Relaxed structures from a DFT study of C at the coincidence interface of Cu(111) with O-terminated α-quartz SiO2(0001)

They can include metastable forms and reference structures, such as a clean host or a free molecule. Learned potentials proposed many of the starting structures, and made any amorphous part.

A periodic cell (CCu86O36Si15), relaxed in r2SCAN with the first 21 atoms held:
138
Lattice="7.585 4.3792 0 -7.585 4.3792 0 0.9284 1.6236 25.1475" pbc="T T T"
Si -5.202 5.273 21.644
Si -0.145 5.273 21.644
Si 4.911 5.273 21.644
O -0.626 3.957 22.442
O 4.431 3.957 22.442
O 1.903 8.336 22.442
O -5.014 6.44 22.781
O 0.042 6.44 22.781
O 5.099 6.44 22.781
Cu -2.304 3.803 23.806
Cu 2.752 3.803 23.806
Cu 0.224 8.182 23.806
Cu 0.218 3.717 24.172
Cu -6.228 5.935 24.248
Cu -3.625 5.899 24.156
Cu -1.172 5.935 24.248
Cu 1.432 5.899 24.156
Cu 3.885 5.936 24.248
Cu 6.489 5.899 24.156
Cu -2.31 8.096 24.172
Cu 2.747 8.097 24.172
Cu -2.053 1.41 1.004
Cu 0.505 1.428 1.015
Cu -3.324 3.569 0.985
Cu 1.732 3.571 0.986
Cu -4.581 5.79 1
Cu -2.022 5.808 1.016
Cu 0.477 5.789 1.006
Cu 3.033 5.806 1.018
Cu -0.794 7.952 0.988
Cu -5.832 3.582 1.071
Cu -0.777 3.583 1.072
Cu 4.282 3.582 1.07
Cu -2.062 2.872 3.082
Cu 0.485 2.874 3.099
Cu 2.997 2.873 3.077
Cu -5.84 5.069 3.074
Cu -3.313 5.06 3.061
Cu -0.784 5.068 3.081
Cu 1.744 5.058 3.072
Cu 4.275 5.065 3.081
Cu 6.801 5.063 3.07
Cu 3.016 7.248 3.1
Cu -2.037 7.254 3.1
Cu 0.471 7.252 3.084
Cu -0.801 2.155 5.142
Cu 1.737 2.154 5.143
Cu -4.584 4.342 5.134
Cu -2.06 4.342 5.133
Cu 0.467 4.346 5.149
Cu 3.003 4.338 5.14
Cu -3.319 6.531 5.124
Cu 1.735 6.523 5.142
Cu 0.477 8.724 5.136
Cu 5.537 4.347 5.15
Cu -0.78 6.532 5.159
Cu 4.267 6.521 5.157
Cu 0.457 1.439 7.184
Cu -3.325 3.606 7.197
Cu -0.812 3.633 7.213
Cu 1.722 3.628 7.205
Cu 4.273 3.618 7.192
Cu -4.585 5.813 7.18
Cu -2.052 5.81 7.182
Cu 0.472 5.802 7.245
Cu 2.992 5.791 7.208
Cu 5.522 5.81 7.239
Cu -0.774 8.007 7.22
Cu 1.73 7.984 7.191
Cu 0.431 2.913 9.242
Cu 2.987 2.919 9.221
Cu -5.875 5.081 9.184
Cu -3.314 5.076 9.207
Cu 2.982 7.244 9.239
Cu -2.034 7.274 9.234
Cu -2.051 2.91 9.316
Cu -0.826 5.117 9.318
Cu 1.747 5.093 9.337
Cu 4.24 5.057 9.284
Cu 6.783 5.109 9.292
Cu 0.482 7.247 9.334
Cu -4.631 4.372 11.148
Cu 1.726 2.147 11.165
Cu -3.36 6.54 11.175
Cu 4.261 6.512 11.247
Cu 5.507 4.34 11.272
Cu 0.431 4.388 11.26
Cu 0.5 8.768 11.253
Cu 2.99 4.304 11.44
Cu -2.093 4.364 11.36
Cu -0.83 6.585 11.432
Cu -0.794 2.168 11.454
Cu 1.758 6.552 11.486
C -1.095 7.417 13.169
Cu 1.113 3.17 13.305
O -2.653 4.655 13.278
Cu 3.549 7.809 13.307
O -0.432 2.151 13.546
O 2.731 4.043 13.469
O 2.153 6.642 13.577
O -0.191 8.305 13.559
O -2.041 7.179 14.063
Si 2.631 5.346 14.43
Si 7.516 5.31 14.52
Si -2.335 5.575 14.54
O -6.119 5.478 15.024
O 4.089 5.712 15.068
O -0.917 5.247 15.193
O -3.548 5.443 15.59
O 1.627 4.98 15.665
O 6.559 5.079 15.774
Si -5.035 5.416 16.247
Si 5.066 5.394 16.316
Si 0.194 5.233 16.363
O 4.535 4.089 17.086
O 2.196 8.456 17.072
O 2.517 2.323 17.214
O 0.239 6.642 17.156
O 5.196 6.711 17.233
O -0.244 4.003 17.301
Si 1.106 7.704 18.028
Si -1.452 3.307 18.128
Si 3.49 3.32 18.056
O -2.457 4.426 18.7
O 2.523 4.408 18.731
O 0.079 8.77 18.676
O -3.217 6.893 19.14
O 1.93 6.935 19.175
O -0.72 2.472 19.282
Si -2.672 5.544 19.852
Si 7.437 5.469 19.877
Si 2.393 5.55 19.868
O 3.836 5.778 20.542
O -6.302 5.752 20.555
O -1.243 5.791 20.558
O 6.337 4.937 20.927
O -3.777 5.028 20.904
O 1.286 5.051 20.919

A periodic cell (CCu87O36Si15), relaxed in r2SCAN with the first 21 atoms held:
139
Lattice="7.585 4.3792 0 -7.585 4.3792 0 0.9284 1.6236 25.1475" pbc="T T T"
Si -5.202 5.273 21.644
Si -0.145 5.273 21.644
Si 4.911 5.273 21.644
O -0.626 3.957 22.442
O 4.431 3.957 22.442
O 1.903 8.336 22.442
O -5.014 6.44 22.781
O 0.042 6.44 22.781
O 5.099 6.44 22.781
Cu -2.304 3.803 23.806
Cu 2.752 3.803 23.806
Cu 0.224 8.182 23.806
Cu 0.218 3.717 24.172
Cu -6.228 5.935 24.248
Cu -3.625 5.899 24.156
Cu -1.172 5.935 24.248
Cu 1.432 5.899 24.156
Cu 3.885 5.936 24.248
Cu 6.489 5.899 24.156
Cu -2.31 8.096 24.172
Cu 2.747 8.097 24.172
Cu -2.061 1.421 1
Cu 0.499 1.438 1.017
Cu -3.331 3.58 0.986
Cu 1.724 3.581 0.985
Cu -4.589 5.799 1
Cu -2.03 5.817 1.014
Cu 0.467 5.799 0.999
Cu 3.026 5.815 1.02
Cu -0.801 7.962 0.991
Cu -5.837 3.592 1.071
Cu -0.783 3.592 1.073
Cu 4.275 3.59 1.068
Cu -2.075 2.889 3.079
Cu 0.472 2.892 3.102
Cu 2.98 2.892 3.073
Cu -5.853 5.085 3.078
Cu -3.329 5.076 3.06
Cu -0.8 5.09 3.073
Cu 1.726 5.078 3.062
Cu 4.262 5.081 3.076
Cu 6.788 5.081 3.067
Cu -2.054 7.271 3.099
Cu 0.458 7.27 3.081
Cu 3.004 7.269 3.104
Cu -0.82 2.18 5.138
Cu 1.713 2.18 5.148
Cu -4.605 4.366 5.145
Cu -2.082 4.368 5.127
Cu 0.439 4.381 5.136
Cu 2.973 4.37 5.125
Cu 5.517 4.374 5.146
Cu -3.347 6.558 5.118
Cu 1.712 6.553 5.138
Cu 0.452 8.751 5.14
Cu 4.251 6.545 5.152
Cu -0.807 6.563 5.151
Cu 0.436 1.464 7.201
Cu -3.34 3.628 7.203
Cu -0.837 3.655 7.193
Cu 1.686 3.677 7.187
Cu 4.233 3.661 7.167
Cu -4.615 5.844 7.184
Cu -2.086 5.844 7.169
Cu 2.965 5.835 7.195
Cu 5.512 5.841 7.236
Cu 0.443 5.856 7.226
Cu -0.807 8.041 7.226
Cu 1.703 8.029 7.205
Cu 0.383 2.945 9.227
Cu 2.945 3.006 9.215
Cu -3.319 5.092 9.228
Cu -0.861 5.13 9.232
Cu 4.21 5.119 9.244
Cu -2.102 7.325 9.211
Cu 2.937 7.277 9.24
Cu -2.08 2.932 9.34
Cu -5.909 5.119 9.252
Cu 6.77 5.143 9.348
Cu 1.688 5.15 9.315
Cu 0.445 7.326 9.348
C -4.404 6.007 10.53
Cu 0.299 4.406 11.215
Cu 5.399 4.365 11.245
Cu 4.15 6.512 11.236
Cu -0.939 6.555 11.232
Cu 1.508 2.203 11.258
Cu -4.738 4.276 11.269
Cu -2.184 4.389 11.424
Cu 2.881 4.371 11.396
Cu 0.325 8.727 11.444
Cu -0.937 2.208 11.54
Cu 1.616 6.54 11.522
Cu -3.45 6.627 11.994
Cu 0.93 3.33 13.338
O 2.554 4.148 13.385
O -2.526 4.281 13.41
Cu -1.42 7.691 13.384
Cu 3.541 7.662 13.364
O 0.153 8.606 13.427
O -0.579 2.359 13.627
O 2.024 6.683 13.588
O -2.967 6.84 13.852
Si 2.468 5.379 14.436
Si -2.584 5.427 14.549
Si 7.522 5.448 14.465
O 3.916 5.682 15.114
O -1.127 5.631 15.213
O -6.224 5.787 15.178
O -3.708 5.018 15.641
O 1.399 4.998 15.601
O 6.431 5.009 15.589
Si -5.151 5.331 16.307
Si -0.022 5.257 16.329
Si 4.99 5.299 16.268
O 4.505 3.954 17.006
O 1.931 8.345 16.993
O -0.485 3.899 17.054
O 5.112 6.538 17.293
O -5.008 6.535 17.363
O 0.087 6.485 17.362
Si -1.541 3.224 18.08
Si 3.52 3.252 18.084
Si 0.986 7.616 18.084
O -2.498 4.36 18.71
O 2.558 4.371 18.73
O 0.005 8.711 18.743
O -0.674 2.476 19.209
O -3.145 6.897 19.183
O 1.928 6.913 19.186
Si -2.664 5.505 19.852
Si 2.398 5.521 19.862
Si 7.438 5.483 19.875
O -6.292 5.753 20.544
O -1.23 5.752 20.542
O 3.838 5.767 20.54
O -3.773 5.019 20.915
O 1.291 5.033 20.925
O 6.351 4.991 20.954

A periodic cell (CCu87O36Si15), relaxed in r2SCAN with the first 21 atoms held:
139
Lattice="7.585 4.3792 0 -7.585 4.3792 0 0.9284 1.6236 25.1475" pbc="T T T"
Si -5.202 5.273 21.644
Si -0.145 5.273 21.644
Si 4.911 5.273 21.644
O -0.626 3.957 22.442
O 4.431 3.957 22.442
O 1.903 8.336 22.442
O -5.014 6.44 22.781
O 0.042 6.44 22.781
O 5.099 6.44 22.781
Cu -2.304 3.803 23.806
Cu 2.752 3.803 23.806
Cu 0.224 8.182 23.806
Cu 0.218 3.717 24.172
Cu -6.228 5.935 24.248
Cu -3.625 5.899 24.156
Cu -1.172 5.935 24.248
Cu 1.432 5.899 24.156
Cu 3.885 5.936 24.248
Cu 6.489 5.899 24.156
Cu -2.31 8.096 24.172
Cu 2.747 8.097 24.172
Cu -2.071 1.407 0.997
Cu 0.488 1.424 1.019
Cu -3.34 3.564 0.982
Cu 1.72 3.566 0.983
Cu -4.597 5.785 1.002
Cu -2.04 5.801 1.021
Cu 0.459 5.783 1.002
Cu 3.014 5.8 1.022
Cu -0.809 7.944 0.983
Cu -5.848 3.577 1.071
Cu -0.791 3.578 1.071
Cu 4.268 3.575 1.07
Cu -2.095 2.865 3.075
Cu 0.457 2.868 3.097
Cu 2.968 2.867 3.077
Cu -3.345 5.05 3.063
Cu -5.873 5.061 3.074
Cu -0.815 5.059 3.081
Cu 1.711 5.051 3.071
Cu 4.245 5.057 3.075
Cu 6.767 5.052 3.059
Cu -2.067 7.241 3.103
Cu 0.438 7.241 3.081
Cu 2.982 7.243 3.103
Cu -0.844 2.144 5.119
Cu 1.697 2.145 5.144
Cu -4.638 4.336 5.138
Cu -2.107 4.33 5.133
Cu 2.96 4.333 5.135
Cu 5.491 4.331 5.142
Cu -3.367 6.516 5.129
Cu 1.683 6.514 5.146
Cu 4.22 6.514 5.148
Cu 0.423 8.709 5.125
Cu 0.425 4.338 5.151
Cu -0.829 6.511 5.166
Cu 0.405 1.42 7.157
Cu -3.402 3.604 7.192
Cu -0.867 3.611 7.185
Cu 1.685 3.626 7.198
Cu 4.206 3.6 7.187
Cu -4.645 5.802 7.21
Cu -2.12 5.784 7.2
Cu 2.925 5.793 7.205
Cu 5.468 5.795 7.201
Cu -0.842 7.975 7.212
Cu 1.659 7.978 7.192
Cu 0.41 5.789 7.27
Cu -2.154 2.899 9.235
Cu 0.393 2.897 9.18
Cu -5.959 5.061 9.214
Cu 4.153 5.064 9.229
Cu 6.736 5.071 9.239
Cu -2.134 7.241 9.226
Cu 2.879 7.259 9.249
Cu 2.915 2.905 9.278
Cu -0.886 5.038 9.313
Cu -3.393 5.068 9.272
Cu 0.411 7.262 9.349
Cu 1.648 5.083 9.39
Cu 1.575 2.068 11.186
Cu -0.913 2.167 11.219
Cu -4.727 4.38 11.223
Cu 5.415 4.36 11.172
Cu 4.163 6.537 11.191
Cu -3.406 6.547 11.295
Cu -0.907 6.496 11.269
Cu -2.194 4.335 11.427
Cu 0.347 4.309 11.404
Cu 2.951 4.388 11.405
Cu 0.31 8.696 11.424
Cu 1.627 6.556 11.532
C 0.621 2.829 12.704
Cu 2.516 2.484 13.275
Cu -1.728 7.717 13.346
Cu 3.52 7.694 13.296
O -2.424 4.124 13.436
O 2.896 4.387 13.39
O -0.177 8.711 13.422
O 1.947 6.805 13.606
O -0.171 2.56 13.725
O -3.171 6.64 13.805
Si 2.467 5.507 14.44
Si -2.578 5.311 14.52
Si 7.563 5.461 14.535
O -6.108 5.597 15.139
O -1.149 5.709 15.159
O 3.81 5.938 15.284
O 1.359 4.986 15.51
O 6.403 5.353 15.631
O -3.623 4.86 15.684
Si -5.047 5.244 16.338
Si -0.038 5.282 16.259
Si 4.934 5.46 16.334
O -0.536 3.931 16.991
O 4.532 4.025 16.96
O 1.991 8.33 17.096
O -4.918 6.545 17.273
O 0.098 6.505 17.307
O 5.062 6.581 17.473
Si 3.557 3.29 18.034
Si -1.516 3.287 18.113
Si 0.966 7.604 18.112
O -2.449 4.438 18.735
O 2.56 4.379 18.688
O -0.016 8.728 18.724
O -0.589 2.541 19.199
O 1.855 6.883 19.24
O -3.124 6.954 19.161
Si 2.381 5.49 19.864
Si 7.444 5.511 19.857
Si -2.652 5.575 19.867
O -6.284 5.738 20.533
O 3.815 5.748 20.549
O -1.223 5.816 20.566
O 1.279 4.974 20.919
O 6.34 5.03 20.922
O -3.767 5.064 20.91

A periodic cell (CCu87O36Si15), relaxed in r2SCAN with the first 21 atoms held:
139
Lattice="7.585 4.3792 0 -7.585 4.3792 0 0.9284 1.6236 25.1475" pbc="T T T"
Si -5.202 5.273 21.644
Si -0.145 5.273 21.644
Si 4.911 5.273 21.644
O -0.626 3.957 22.442
O 4.431 3.957 22.442
O 1.903 8.336 22.442
O -5.014 6.44 22.781
O 0.042 6.44 22.781
O 5.099 6.44 22.781
Cu -2.304 3.803 23.806
Cu 2.752 3.803 23.806
Cu 0.224 8.182 23.806
Cu 0.218 3.717 24.172
Cu -6.228 5.935 24.248
Cu -3.625 5.899 24.156
Cu -1.172 5.935 24.248
Cu 1.432 5.899 24.156
Cu 3.885 5.936 24.248
Cu 6.489 5.899 24.156
Cu -2.31 8.096 24.172
Cu 2.747 8.097 24.172
Cu -2.019 1.404 1.007
Cu 0.537 1.427 1.007
Cu -3.298 3.565 0.984
Cu 1.76 3.564 0.985
Cu -4.546 5.784 1
Cu -1.988 5.806 1.01
Cu 0.51 5.782 1.007
Cu 3.068 5.803 1.01
Cu -0.764 7.947 0.986
Cu -5.802 3.575 1.064
Cu -0.748 3.58 1.067
Cu 4.313 3.579 1.065
Cu -2.005 2.867 3.077
Cu 0.541 2.866 3.092
Cu 3.061 2.863 3.067
Cu 1.806 5.043 3.062
Cu -5.781 5.058 3.059
Cu -3.248 5.052 3.054
Cu -0.723 5.061 3.081
Cu 4.337 5.056 3.08
Cu 6.861 5.055 3.063
Cu 0.532 7.239 3.077
Cu 3.074 7.237 3.093
Cu -1.97 7.25 3.091
Cu -0.727 2.148 5.125
Cu 1.827 2.141 5.115
Cu -4.494 4.33 5.109
Cu -1.974 4.338 5.134
Cu 3.093 4.318 5.13
Cu -3.214 6.529 5.102
Cu 1.818 6.493 5.124
Cu 0.555 8.706 5.113
Cu 0.557 4.331 5.152
Cu 5.625 4.34 5.154
Cu -0.691 6.522 5.163
Cu 4.354 6.516 5.158
Cu 0.561 1.426 7.119
Cu -4.424 5.815 7.123
Cu 1.847 7.946 7.12
Cu -3.207 3.607 7.207
Cu -0.706 3.609 7.194
Cu 1.858 3.594 7.205
Cu 4.388 3.598 7.19
Cu -1.935 5.793 7.193
Cu 3.11 5.756 7.186
Cu -0.665 7.988 7.24
Cu 0.589 5.789 7.263
Cu 5.649 5.792 7.262
Cu -5.652 5.094 8.992
Cu 0.554 2.884 9.178
Cu -1.954 7.226 9.247
Cu 3.121 7.188 9.171
Cu -1.926 2.864 9.349
Cu 3.129 2.883 9.308
Cu -3.178 5.049 9.302
Cu 4.381 5.012 9.259
Cu -0.709 5.061 9.272
Cu 1.865 5.051 9.337
Cu 6.976 5.063 9.388
Cu 0.62 7.277 9.393
C 1.018 8.923 10.564
Cu 1.7 1.989 11.147
Cu -4.643 4.235 11.138
Cu 0.452 4.242 11.213
Cu 4.261 6.403 11.207
Cu 5.532 4.254 11.271
Cu -0.802 6.411 11.298
Cu -3.313 6.446 11.387
Cu 1.737 6.399 11.441
Cu -0.818 2.059 11.469
Cu -2.099 4.226 11.502
Cu 2.976 4.21 11.504
Cu 0.4 8.471 12.209
Cu 1.172 3.122 13.299
Cu 3.604 7.526 13.28
O -0.375 2.169 13.403
O -3.166 6.584 13.376
O 1.978 6.706 13.418
Cu -1.624 7.548 13.464
O -2.437 4.073 13.576
O 2.626 4.187 13.576
O -0.098 8.374 14.046
Si -2.92 5.37 14.418
Si 2.131 5.46 14.446
Si 7.202 5.487 14.621
O 0.714 5.11 15.149
O -4.308 5.055 15.195
O 5.748 5.452 15.294
O -1.792 5.833 15.496
O 3.193 5.862 15.604
O 0.792 1.511 15.656
Si -0.448 5.324 16.25
Si -5.433 5.314 16.323
Si 4.555 5.443 16.362
O -0.743 3.89 16.93
O 4.402 3.959 16.974
O 1.857 8.267 16.999
O -0.028 6.434 17.338
O -4.951 6.413 17.389
O 4.891 6.521 17.503
Si -1.631 3.202 18.099
Si 3.503 3.197 18.086
Si 0.906 7.53 18.077
O 2.515 4.281 18.756
O -2.507 4.36 18.786
O -0.033 8.651 18.758
O -0.626 2.456 19.116
O 1.858 6.812 19.156
O -3.111 6.913 19.183
Si 7.441 5.471 19.845
Si -2.654 5.531 19.884
Si 2.38 5.458 19.863
O -6.284 5.728 20.519
O 3.82 5.738 20.535
O -1.211 5.786 20.547
O 6.349 5.033 20.942
O 1.295 4.992 20.955
O -3.754 5.051 20.953

A periodic cell (CCu87O36Si15), relaxed in r2SCAN with the first 21 atoms held:
139
Lattice="7.585 4.3792 0 -7.585 4.3792 0 0.9284 1.6236 25.1475" pbc="T T T"
Si -5.202 5.273 21.644
Si -0.145 5.273 21.644
Si 4.911 5.273 21.644
O -0.626 3.957 22.442
O 4.431 3.957 22.442
O 1.903 8.336 22.442
O -5.014 6.44 22.781
O 0.042 6.44 22.781
O 5.099 6.44 22.781
Cu -2.304 3.803 23.806
Cu 2.752 3.803 23.806
Cu 0.224 8.182 23.806
Cu 0.218 3.717 24.172
Cu -6.228 5.935 24.248
Cu -3.625 5.899 24.156
Cu -1.172 5.935 24.248
Cu 1.432 5.899 24.156
Cu 3.885 5.936 24.248
Cu 6.489 5.899 24.156
Cu -2.31 8.096 24.172
Cu 2.747 8.097 24.172
Cu -2.042 1.432 0.999
Cu 0.519 1.449 1.009
Cu -3.314 3.595 0.987
Cu 1.741 3.592 0.989
Cu -4.57 5.812 0.996
Cu -2.009 5.831 1.005
Cu 0.488 5.811 0.993
Cu 3.049 5.83 1.007
Cu -0.786 7.973 0.989
Cu -5.82 3.603 1.063
Cu -0.764 3.602 1.065
Cu 4.291 3.604 1.065
Cu -0.766 0.723 3.06
Cu -4.544 2.916 3.087
Cu -2.038 2.913 3.071
Cu 0.506 2.91 3.093
Cu 3.016 2.913 3.074
Cu -5.817 5.106 3.064
Cu -3.288 5.105 3.053
Cu -0.759 5.108 3.061
Cu 1.765 5.1 3.055
Cu 4.293 5.107 3.071
Cu -2.022 7.297 3.091
Cu 0.492 7.292 3.066
Cu -0.771 2.205 5.13
Cu 1.768 2.202 5.138
Cu -4.545 4.408 5.124
Cu -2.018 4.404 5.115
Cu 0.505 4.399 5.127
Cu 3.028 4.397 5.128
Cu 5.552 4.404 5.141
Cu -3.294 6.591 5.124
Cu -0.754 6.592 5.124
Cu 1.772 6.589 5.108
Cu 4.305 6.588 5.138
Cu 0.502 8.78 5.114
Cu 0.499 1.495 7.183
Cu -3.26 3.703 7.177
Cu -0.755 3.686 7.179
Cu 1.774 3.678 7.196
Cu 4.285 3.695 7.205
Cu -4.55 5.893 7.2
Cu -2.013 5.895 7.161
Cu 0.524 5.887 7.163
Cu 3.043 5.88 7.166
Cu 5.558 5.874 7.226
Cu -0.76 8.082 7.181
Cu 1.778 8.08 7.15
Cu 0.502 2.958 9.243
Cu -5.818 5.174 9.233
Cu -3.259 5.216 9.216
Cu -0.748 5.176 9.176
Cu 1.797 5.162 9.207
Cu -2.033 7.385 9.229
Cu 0.519 7.392 9.193
Cu 3.06 7.381 9.179
Cu -1.995 2.965 9.273
Cu 3.061 2.995 9.333
Cu 4.267 5.192 9.296
Cu 6.845 5.194 9.295
Cu -2.003 4.467 11.225
Cu 0.475 4.476 11.157
Cu 5.561 4.483 11.238
Cu -4.503 4.582 11.191
Cu -0.74 6.623 11.156
Cu 1.765 6.642 11.157
Cu 1.772 2.28 11.268
Cu 4.321 6.669 11.337
Cu 0.525 8.816 11.33
Cu 3.043 4.501 11.403
Cu -0.726 2.28 11.489
Cu -3.233 6.699 11.477
C -3.47 3.744 12.632
Cu 2.234 8.073 13.149
Cu 1.013 3.548 13.334
O 2.37 4.773 13.251
Cu -1.358 7.631 13.31
O 0.211 8.597 13.42
O -0.378 2.385 13.584
O -2.663 4.007 13.638
O -2.885 6.637 13.588
Si 7.645 5.476 14.46
Si -2.546 5.408 14.566
Si 2.525 5.573 14.677
O 2.116 7.095 14.695
O 4.068 5.369 15.119
O -1.023 5.504 15.09
O -6.063 5.745 15.116
O 6.595 5.062 15.623
O 1.476 4.782 15.678
O -3.569 5.167 15.767
Si 0.054 5.241 16.302
Si 5.134 5.256 16.308
Si -5.061 5.408 16.349
O -0.495 3.994 17.143
O 4.741 3.955 17.175
O 0.183 6.577 17.193
O 5.15 6.576 17.238
O 2.038 8.514 17.178
O 2.608 2.322 17.296
Si -1.548 3.24 18.1
Si 3.591 3.302 18.112
Si 1.007 7.661 18.071
O 2.624 4.434 18.724
O -0.045 8.686 18.744
O -2.541 4.324 18.76
O -0.682 2.462 19.212
O -3.205 6.861 19.25
O 1.873 6.913 19.206
Si -2.678 5.48 19.887
Si 2.397 5.544 19.875
Si 7.431 5.466 19.869
O -6.284 5.727 20.524
O -1.227 5.744 20.538
O 3.831 5.803 20.567
O 1.296 5.021 20.932
O -3.752 4.99 20.979
O 6.353 4.988 20.966

A periodic cell (CCu87O36Si15), relaxed in r2SCAN with the first 21 atoms held:
139
Lattice="7.585 4.3792 0 -7.585 4.3792 0 0.9284 1.6236 25.1475" pbc="T T T"
Si -5.202 5.273 21.644
Si -0.145 5.273 21.644
Si 4.911 5.273 21.644
O -0.626 3.957 22.442
O 4.431 3.957 22.442
O 1.903 8.336 22.442
O -5.014 6.44 22.781
O 0.042 6.44 22.781
O 5.099 6.44 22.781
Cu -2.304 3.803 23.806
Cu 2.752 3.803 23.806
Cu 0.224 8.182 23.806
Cu 0.218 3.717 24.172
Cu -6.228 5.935 24.248
Cu -3.625 5.899 24.156
Cu -1.172 5.935 24.248
Cu 1.432 5.899 24.156
Cu 3.885 5.936 24.248
Cu 6.489 5.899 24.156
Cu -2.31 8.096 24.172
Cu 2.747 8.097 24.172
Cu -2.048 1.401 1.001
Cu 0.509 1.422 1.014
Cu -3.32 3.563 0.981
Cu 1.736 3.563 0.983
Cu -4.577 5.782 1.005
Cu -2.02 5.798 1.015
Cu 0.482 5.781 1.002
Cu 3.036 5.8 1.02
Cu -0.792 7.941 0.987
Cu -5.828 3.576 1.068
Cu -0.771 3.574 1.066
Cu 4.284 3.574 1.068
Cu -2.051 2.858 3.07
Cu 0.495 2.861 3.096
Cu 3.002 2.861 3.078
Cu -3.306 5.046 3.064
Cu 1.753 5.046 3.067
Cu 6.808 5.044 3.063
Cu -5.836 5.056 3.076
Cu -0.773 5.053 3.07
Cu 4.282 5.052 3.076
Cu -2.035 7.234 3.095
Cu 0.479 7.238 3.079
Cu 3.027 7.244 3.093
Cu -0.785 2.125 5.123
Cu -4.583 4.336 5.137
Cu -2.048 4.323 5.118
Cu 0.49 4.328 5.14
Cu 3.012 4.325 5.138
Cu 5.54 4.313 5.137
Cu -3.324 6.511 5.129
Cu -0.775 6.507 5.142
Cu 1.756 6.519 5.125
Cu 4.281 6.511 5.141
Cu 0.479 8.702 5.138
Cu 1.747 2.136 5.156
Cu -0.784 3.586 7.147
Cu 0.482 1.399 7.202
Cu -3.327 3.605 7.178
Cu 1.762 3.599 7.229
Cu 4.268 3.584 7.191
Cu -4.577 5.789 7.237
Cu -2.057 5.787 7.165
Cu 0.515 5.8 7.194
Cu 3.02 5.782 7.195
Cu 5.542 5.753 7.192
Cu -0.771 7.962 7.216
Cu 1.742 7.979 7.192
Cu -2.11 2.821 9.18
Cu 0.473 2.858 9.241
Cu -0.77 5.091 9.155
Cu -2.06 7.226 9.229
Cu 2.987 7.246 9.233
Cu 3.034 2.865 9.333
Cu -5.861 5.043 9.27
Cu 4.255 5.016 9.255
Cu 6.825 5.035 9.306
Cu -3.292 5.073 9.313
Cu 1.801 5.082 9.319
Cu 0.513 7.254 9.315
C -0.939 3.647 10.437
Cu -4.586 4.326 11.231
Cu 5.52 4.291 11.217
Cu -0.79 6.461 11.213
Cu 4.27 6.466 11.219
Cu 1.766 2.075 11.25
Cu 0.578 4.39 11.303
Cu -0.773 2.058 11.547
Cu 3.039 4.296 11.474
Cu -3.298 6.482 11.47
Cu 1.788 6.531 11.458
Cu 0.47 8.652 11.457
Cu -2.066 4.242 11.796
Cu -1.434 7.57 13.316
Cu 1.131 3.167 13.377
Cu 3.539 7.593 13.356
O -0.464 2.283 13.539
O 2.679 4.101 13.485
O -2.997 6.645 13.496
O 1.999 6.63 13.493
O 0.12 8.501 13.474
O -2.489 4.092 13.674
Si 2.402 5.38 14.436
Si -2.666 5.448 14.531
Si 7.458 5.376 14.461
O 3.757 5.79 15.236
O 1.228 1.383 15.272
O -1.267 5.825 15.265
O 1.237 5.014 15.502
O 6.273 5.015 15.504
O -3.809 5.187 15.634
Si -0.135 5.311 16.301
Si 4.89 5.304 16.287
Si -5.233 5.352 16.359
O -0.614 3.928 16.971
O 4.414 3.918 16.962
O 1.948 8.318 17.014
O -5.117 6.531 17.447
O 0.082 6.473 17.392
O 5.094 6.477 17.371
Si -1.565 3.222 18.077
Si 3.472 3.242 18.097
Si 0.978 7.612 18.103
O -2.52 4.346 18.729
O 2.551 4.393 18.742
O 0.002 8.734 18.725
O -0.624 2.516 19.177
O -3.154 6.892 19.168
O 1.904 6.927 19.227
Si -2.668 5.508 19.854
Si 2.391 5.532 19.881
Si 7.443 5.51 19.858
O -6.289 5.754 20.542
O -1.227 5.755 20.536
O 3.83 5.779 20.554
O -3.768 5.028 20.927
O 1.294 5.023 20.942
O 6.343 5.021 20.926
